Relaxed structures: Hg0.25Cd0.6875Mg0.0625Te/InSb on In0.75Ga0.25Sb(110)

Each layer is strained to the substrate's lattice, and an alloy is one quasirandom cell.

Bulk Hg0.25Cd0.6875Mg0.0625Te, strained in its (110) plane (11 Cd, 4 Hg, 1 Mg and 16 Te atoms), relaxed in r2SCAN+rVV10:
32
Lattice="9.0835 0 0 0 12.846 0 0 0 9.3729" pbc="T T T"
Hg 0.004 0.011 1.171
Hg 4.539 0.013 1.171
Te 2.261 4.795 1.172
Te 6.817 4.805 1.174
Cd 0 6.461 1.182
Hg 4.533 6.455 1.178
Te 2.272 11.186 1.191
Te 6.813 11.199 1.17
Te 4.548 1.58 3.517
Te 9.073 1.579 3.517
Hg 2.268 3.228 3.515
Cd 6.81 3.239 3.509
Te 0.038 8.036 3.516
Te 4.508 8.04 3.519
Cd 6.815 9.639 3.516
Mg 2.271 9.678 3.528
Cd 0.001 6.448 5.844
Cd 4.542 6.446 5.842
Te 2.272 11.204 5.844
Cd 0.004 0.017 5.862
Cd 4.539 0.017 5.862
Te 2.272 4.796 5.864
Te 6.814 4.798 5.854
Te 6.813 11.215 5.854
Te -0.001 1.585 8.201
Te 4.544 1.585 8.2
Cd 2.273 3.229 8.206
Cd 6.813 3.24 8.206
Te 0.003 8.002 8.197
Te 4.541 8.008 8.19
Cd 2.27 9.658 8.201
Cd 6.816 9.65 8.194

Bulk InSb, strained in its (110) plane (InSb), relaxed in r2SCAN+rVV10:
{"group": "Imm2", "cell": {"a": 4.542, "b": 4.669, "c": 6.423}, "sites": [["In", "2a", 0, 0, 0.0025], ["Sb", "2b", 0, 0.5, 0.2475]]}

A superlattice of the two layers (22 Cd, 8 Hg, 32 In, 2 Mg, 32 Sb and 32 Te atoms), relaxed in r2SCAN:
128
Lattice="9.0835 0 0 0 12.846 0 0 0 37.4226" pbc="T T T"
Hg 0.009 0.052 1.03
Hg 4.533 0.052 1.022
Hg 4.531 6.53 1.02
Te 2.29 4.75 1.219
Te 6.789 4.761 1.22
Cd 0.001 6.412 1.151
Te 2.271 11.149 1.225
Te 6.813 11.172 1.206
Te 4.551 1.446 3.517
Te 9.071 1.455 3.517
Hg 2.273 3.083 3.533
Cd 6.806 3.105 3.524
Te 0.036 7.931 3.533
Te 4.508 7.92 3.52
Mg 2.277 9.545 3.516
Cd 6.807 9.524 3.515
Te 2.272 11.091 5.822
Te 6.815 11.114 5.848
Te 2.272 4.697 5.859
Te 6.813 4.698 5.85
Cd 0.001 6.347 5.863
Cd 4.542 6.347 5.852
Cd 0.01 12.756 5.871
Cd 4.536 12.753 5.873
Te 0.001 1.483 8.206
Te 4.543 1.483 8.206
Cd 2.273 3.131 8.199
Cd 6.813 3.137 8.198
Te 0.003 7.908 8.208
Te 4.542 7.913 8.197
Cd 2.271 9.565 8.188
Cd 6.816 9.556 8.189
Te 2.262 4.7 10.538
Te 6.817 4.706 10.538
Te 6.812 11.105 10.54
Cd -0.001 6.362 10.561
Hg 4.534 6.361 10.555
Te 2.272 11.083 10.559
Hg 0.007 12.761 10.552
Hg 4.535 12.763 10.554
Te 4.546 1.483 12.902
Te 9.074 1.481 12.901
Hg 2.267 3.135 12.877
Cd 6.809 3.139 12.867
Te 0.034 7.933 12.9
Te 4.51 7.938 12.904
Cd 6.815 9.542 12.877
Mg 2.269 9.554 12.872
Te 2.271 4.692 15.235
Te 6.813 4.695 15.216
Cd 0.001 6.338 15.224
Cd 4.541 6.338 15.223
Te 2.272 11.079 15.188
Te 6.813 11.104 15.224
Cd 0.009 12.739 15.229
Cd 4.534 12.74 15.229
Te 0.001 1.519 17.557
Te 4.542 1.519 17.557
Cd 2.272 3.207 17.637
Cd 6.813 3.212 17.624
Te 0.001 7.949 17.565
Te 4.542 7.948 17.564
Cd 2.272 9.64 17.625
Cd 6.813 9.636 17.638
Sb 2.271 4.838 19.878
Sb 6.813 4.836 19.873
Sb 2.271 11.263 19.872
Sb 6.813 11.264 19.88
In 0 0.025 19.996
In 4.542 0.025 19.997
In -0.001 6.445 19.997
In 4.543 6.445 19.996
Sb 0.001 1.703 22.249
Sb 4.542 1.703 22.25
In 2.271 3.344 22.246
In 6.813 3.344 22.243
Sb 0 8.124 22.249
Sb 4.542 8.124 22.248
In 2.271 9.766 22.24
In 6.813 9.766 22.246
In 0 0.113 24.573
In 4.542 0.113 24.574
Sb 2.271 4.899 24.593
Sb 6.813 4.898 24.591
In 0 6.537 24.576
In 4.542 6.537 24.574
Sb 2.271 11.32 24.589
Sb 6.813 11.321 24.592
Sb 0 1.687 26.911
Sb 4.542 1.687 26.912
In 2.271 3.324 26.926
In 6.813 3.324 26.925
Sb 0 8.11 26.915
Sb 4.542 8.111 26.91
In 2.271 9.747 26.925
In 6.813 9.747 26.926
In 0 0.11 29.242
In 4.542 0.111 29.244
In 0 6.535 29.249
In 4.542 6.536 29.243
Sb 2.272 4.899 29.261
Sb 6.812 4.899 29.262
Sb 2.271 11.319 29.264
Sb 6.812 11.321 29.262
Sb 0 1.689 31.573
Sb 4.542 1.686 31.579
In 2.271 3.325 31.598
In 6.812 3.324 31.6
Sb 0 8.111 31.583
Sb 4.542 8.112 31.576
In 2.27 9.749 31.604
In 6.814 9.749 31.601
In 4.543 0.118 33.915
In 9.082 0.126 33.909
Sb 2.264 4.913 33.926
Sb 6.819 4.91 33.931
In 4.543 6.539 33.907
In 9.083 6.565 33.932
Sb 2.267 11.331 33.939
Sb 6.816 11.329 33.935
In 2.269 3.281 36.217
In 6.814 3.277 36.222
Sb 4.543 8.108 36.228
In 2.239 9.68 36.216
In 6.846 9.683 36.215
Sb 0.002 1.662 36.255
Sb 4.54 1.666 36.252
Sb 0 8.031 36.315
